Relaxed structures: Fm-3m SrO(100) on P-3m1 CaMg2As2(0001)

8 cells of SrO(100) on 7 of CaMg2As2(0001), with [01-1] along [1-100]; the film is strained by +4.2% and +3.1% in the plane and −1.6% along its normal. The learned potential PET-MAD placed the film on the substrate, for up to three pairs of terminations. DFT then relaxed up to 6 Å on each side of the interface, with the rest of the substrate held and the rest of the film rigid, and the same atoms of each slab alone.

The interface (42 As, 21 Ca, 42 Mg, 56 O and 56 Sr atoms), relaxed in r2SCAN+rVV10:
217
Lattice="0 7.5092 0 -15.174 -3.7546 0 0 0 50.4" pbc="T T F"
Mg -13.009 -2.499 6.889
Mg -10.841 1.256 6.889
Mg -6.506 1.256 6.889
Mg -2.171 1.256 6.889
Mg -8.674 5.011 6.889
Mg -4.338 5.011 6.889
Mg -0.003 5.011 6.889
As -10.841 -1.248 7.509
As -6.505 -1.248 7.509
As -13.008 2.506 7.509
As -8.673 2.506 7.509
As -4.337 2.506 7.509
As -0.002 2.506 7.509
As -2.17 6.261 7.509
Ca -15.171 -3.75 9.343
Ca -13.003 0.004 9.343
Ca -8.667 0.004 9.343
Ca -4.332 0.004 9.343
Ca -10.835 3.759 9.343
Ca -6.5 3.759 9.343
Ca -2.164 3.759 9.343
As -13.006 -2.504 11.09
As -10.838 1.251 11.09
As -6.503 1.251 11.09
As -2.167 1.251 11.09
As -8.671 5.006 11.09
As -4.335 5.006 11.09
As 0 5.006 11.09
Mg -10.839 -1.252 11.909
Mg -6.503 -1.252 11.909
Mg -13.006 2.503 11.909
Mg -8.671 2.503 11.909
Mg -4.335 2.503 11.909
Mg 0 2.503 11.909
Mg -2.168 6.258 11.909
Mg -13.006 -2.503 13.811
Mg -10.839 1.251 13.811
Mg -6.503 1.251 13.811
Mg -2.168 1.251 13.811
Mg -8.671 5.006 13.811
Mg -4.335 5.006 13.811
Mg 0 5.006 13.811
As -10.839 -1.252 14.629
As -6.503 -1.252 14.629
As -13.006 2.503 14.629
As -8.671 2.503 14.629
As -4.335 2.503 14.629
As 0 2.503 14.629
As -2.168 6.258 14.629
Ca -13.006 0 16.41
Ca -8.671 0 16.41
Ca -4.335 0 16.41
Ca 0 0 16.41
Ca -10.839 3.755 16.41
Ca -6.503 3.755 16.41
Ca -2.168 3.755 16.41
As -13.006 -2.503 18.189
As -10.839 1.251 18.189
As -6.503 1.251 18.189
As -2.168 1.251 18.189
As -8.671 5.006 18.189
As -4.335 5.006 18.189
As 0 5.006 18.189
Mg -10.839 -1.252 19.008
Mg -6.503 -1.252 19.008
Mg -13.006 2.503 19.008
Mg -8.671 2.503 19.008
Mg -4.335 2.503 19.008
Mg 0 2.503 19.008
Mg -2.168 6.258 19.008
Mg -13.006 -2.503 20.91
Mg -10.839 1.251 20.91
Mg -6.503 1.251 20.91
Mg -2.168 1.251 20.91
Mg -8.671 5.006 20.91
Mg -4.335 5.006 20.91
Mg 0 5.006 20.91
As -10.846 -1.251 21.717
As -6.507 -1.255 21.726
As -15.164 -1.25 21.71
As -12.991 2.498 21.725
As -8.668 2.516 21.727
As -4.354 2.495 21.722
As -2.163 6.255 21.77
Ca -8.668 0.012 23.373
Ca -15.079 -3.716 23.458
Ca -13.012 -0.005 23.502
Ca -2.206 3.66 23.451
Ca -10.847 3.78 23.498
Ca -4.446 -0.02 23.593
Ca -6.482 3.844 23.619
As -2.218 1.255 25.237
As -13.198 -2.512 25.31
As -6.477 1.288 25.348
As -8.936 5.006 25.308
As -4.217 4.989 25.341
As -10.527 1.204 25.366
As -14.9 1.298 25.365
Mg -1.986 6.243 25.465
Mg -4.284 2.57 26.219
Mg -0.259 2.619 26.215
Mg -11.434 -1.055 26.314
Mg -12.464 2.648 26.263
Mg -8.403 2.69 26.306
Mg -8.085 -0.485 26.433
Sr -6.054 4.824 28.117
O -11.677 -1.007 28.327
O -12.193 2.693 28.305
O -4.315 2.729 28.282
O -0.46 2.685 28.28
O -8.309 2.763 28.331
Sr -2.495 4.687 28.326
Sr -13.963 -2.989 28.401
O -8.055 -0.787 28.379
Sr -2.458 0.757 28.393
Sr -14.048 0.911 28.408
Sr -9.949 4.676 28.4
Sr -6.105 0.917 28.462
Sr -10.173 1.001 28.507
O -4.353 -0.942 28.638
O -0.678 6.496 28.621
O -6.264 4.655 30.842
O -13.814 -2.851 30.901
Sr -11.955 -0.994 30.885
Sr -8.11 -0.955 30.89
O -13.845 0.87 30.903
O -10.097 0.928 30.936
O -6.273 0.947 30.937
O -2.447 0.943 30.933
Sr -0.593 2.744 30.9
Sr -11.993 2.779 30.921
Sr -8.106 2.814 30.881
Sr -4.341 2.793 30.889
O -2.467 4.587 30.89
O -10.036 4.656 30.873
Sr -4.362 -1.008 30.969
Sr -0.615 6.504 30.975
Sr -13.846 -2.855 33.436
O -11.949 -0.977 33.436
O -8.156 -0.977 33.436
O -4.362 -0.977 33.436
Sr -13.846 0.9 33.436
Sr -10.053 0.9 33.436
Sr -6.259 0.9 33.436
Sr -2.466 0.9 33.436
O -11.949 2.777 33.436
O -8.156 2.777 33.436
O -4.362 2.777 33.436
O -0.569 2.777 33.436
Sr -10.053 4.655 33.436
Sr -6.259 4.655 33.436
Sr -2.466 4.655 33.436
O -0.569 6.532 33.436
O -13.846 -2.855 35.969
Sr -11.949 -0.977 35.969
Sr -8.156 -0.977 35.969
Sr -4.362 -0.977 35.969
O -13.846 0.9 35.969
O -10.053 0.9 35.969
O -6.259 0.9 35.969
O -2.466 0.9 35.969
Sr -11.949 2.777 35.969
Sr -8.156 2.777 35.969
Sr -4.362 2.777 35.969
Sr -0.569 2.777 35.969
O -10.053 4.655 35.969
O -6.259 4.655 35.969
O -2.466 4.655 35.969
Sr -0.569 6.532 35.969
Sr -13.846 -2.855 38.501
O -11.949 -0.977 38.501
O -8.156 -0.977 38.501
O -4.362 -0.977 38.501
Sr -13.846 0.9 38.501
Sr -10.053 0.9 38.501
Sr -6.259 0.9 38.501
Sr -2.466 0.9 38.501
O -11.949 2.777 38.501
O -8.156 2.777 38.501
O -4.362 2.777 38.501
O -0.569 2.777 38.501
Sr -10.053 4.655 38.501
Sr -6.259 4.655 38.501
Sr -2.466 4.655 38.501
O -0.569 6.532 38.501
O -13.851 -2.855 41.044
Sr -11.947 -0.974 41.038
Sr -8.153 -0.974 41.038
Sr -4.36 -0.974 41.038
O -13.851 0.899 41.044
O -10.058 0.899 41.044
O -6.264 0.899 41.044
O -2.471 0.899 41.044
Sr -11.947 2.781 41.038
Sr -8.153 2.781 41.038
Sr -4.36 2.781 41.038
Sr -0.567 2.781 41.038
O -10.058 4.654 41.044
O -6.264 4.654 41.044
O -2.471 4.654 41.044
Sr -0.567 6.535 41.038
Sr -13.848 -2.854 43.532
O -11.952 -0.985 43.479
O -8.159 -0.985 43.479
O -4.365 -0.985 43.479
Sr -13.848 0.901 43.532
Sr -10.054 0.901 43.532
Sr -6.261 0.901 43.532
Sr -2.467 0.901 43.532
O -11.952 2.769 43.479
O -8.159 2.769 43.479
O -4.365 2.769 43.479
O -0.571 2.769 43.479
Sr -10.054 4.655 43.532
Sr -6.261 4.655 43.532
Sr -2.467 4.655 43.532
O -0.571 6.524 43.479

The strained slab of Fm-3m SrO(100) alone (56 O and 56 Sr atoms), relaxed in r2SCAN+rVV10:
112
Lattice="0 7.5092 0 -15.174 -3.7546 0 0 0 28.8" pbc="T T F"
Sr -13.839 -2.848 6.847
Sr -13.839 0.907 6.847
Sr -10.045 0.907 6.847
Sr -6.252 0.907 6.847
Sr -2.458 0.907 6.847
Sr -10.045 4.662 6.847
Sr -6.252 4.662 6.847
Sr -2.458 4.662 6.847
O -11.942 -0.975 6.896
O -8.148 -0.975 6.896
O -4.355 -0.975 6.896
O -11.942 2.78 6.896
O -8.148 2.78 6.896
O -4.355 2.78 6.896
O -0.561 2.78 6.896
O -0.561 6.535 6.896
O -13.838 -2.848 9.315
Sr -11.942 -0.971 9.34
Sr -8.148 -0.971 9.34
Sr -4.355 -0.971 9.34
O -13.838 0.906 9.315
O -10.045 0.906 9.315
O -6.251 0.906 9.315
O -2.458 0.906 9.315
Sr -11.942 2.784 9.34
Sr -8.148 2.784 9.34
Sr -4.355 2.784 9.34
Sr -0.561 2.784 9.34
O -10.045 4.661 9.315
O -6.251 4.661 9.315
O -2.458 4.661 9.315
Sr -0.561 6.538 9.34
Sr -13.838 -2.848 11.868
O -11.941 -0.971 11.868
O -8.147 -0.971 11.868
O -4.354 -0.971 11.868
Sr -13.838 0.906 11.868
Sr -10.044 0.906 11.868
Sr -6.251 0.906 11.868
Sr -2.457 0.906 11.868
O -11.941 2.784 11.868
O -8.147 2.784 11.868
O -4.354 2.784 11.868
O -0.56 2.784 11.868
Sr -10.044 4.661 11.868
Sr -6.251 4.661 11.868
Sr -2.457 4.661 11.868
O -0.56 6.538 11.868
O -13.838 -2.848 14.4
Sr -11.941 -0.971 14.4
Sr -8.147 -0.971 14.4
Sr -4.354 -0.971 14.4
O -13.838 0.906 14.4
O -10.044 0.906 14.4
O -6.251 0.906 14.4
O -2.457 0.906 14.4
Sr -11.941 2.784 14.4
Sr -8.147 2.784 14.4
Sr -4.354 2.784 14.4
Sr -0.56 2.784 14.4
O -10.044 4.661 14.4
O -6.251 4.661 14.4
O -2.457 4.661 14.4
Sr -0.56 6.538 14.4
Sr -13.838 -2.848 16.933
O -11.941 -0.971 16.933
O -8.147 -0.971 16.933
O -4.354 -0.971 16.933
Sr -13.838 0.906 16.933
Sr -10.044 0.906 16.933
Sr -6.251 0.906 16.933
Sr -2.457 0.906 16.933
O -11.941 2.784 16.933
O -8.147 2.784 16.933
O -4.354 2.784 16.933
O -0.56 2.784 16.933
Sr -10.044 4.661 16.933
Sr -6.251 4.661 16.933
Sr -2.457 4.661 16.933
O -0.56 6.538 16.933
O -13.843 -2.849 19.476
Sr -11.939 -0.968 19.47
Sr -8.145 -0.968 19.47
Sr -4.352 -0.968 19.47
O -13.843 0.906 19.476
O -10.049 0.906 19.476
O -6.256 0.906 19.476
O -2.462 0.906 19.476
Sr -11.939 2.787 19.47
Sr -8.145 2.787 19.47
Sr -4.352 2.787 19.47
Sr -0.558 2.787 19.47
O -10.049 4.66 19.476
O -6.256 4.66 19.476
O -2.462 4.66 19.476
Sr -0.558 6.542 19.47
O -11.944 -0.979 21.91
O -8.15 -0.979 21.91
O -4.356 -0.979 21.91
O -11.944 2.776 21.91
O -8.15 2.776 21.91
O -4.356 2.776 21.91
O -0.563 2.776 21.91
O -0.563 6.53 21.91
Sr -13.839 -2.848 21.963
Sr -13.839 0.907 21.963
Sr -10.046 0.907 21.963
Sr -6.252 0.907 21.963
Sr -2.459 0.907 21.963
Sr -10.046 4.662 21.963
Sr -6.252 4.662 21.963
Sr -2.459 4.662 21.963
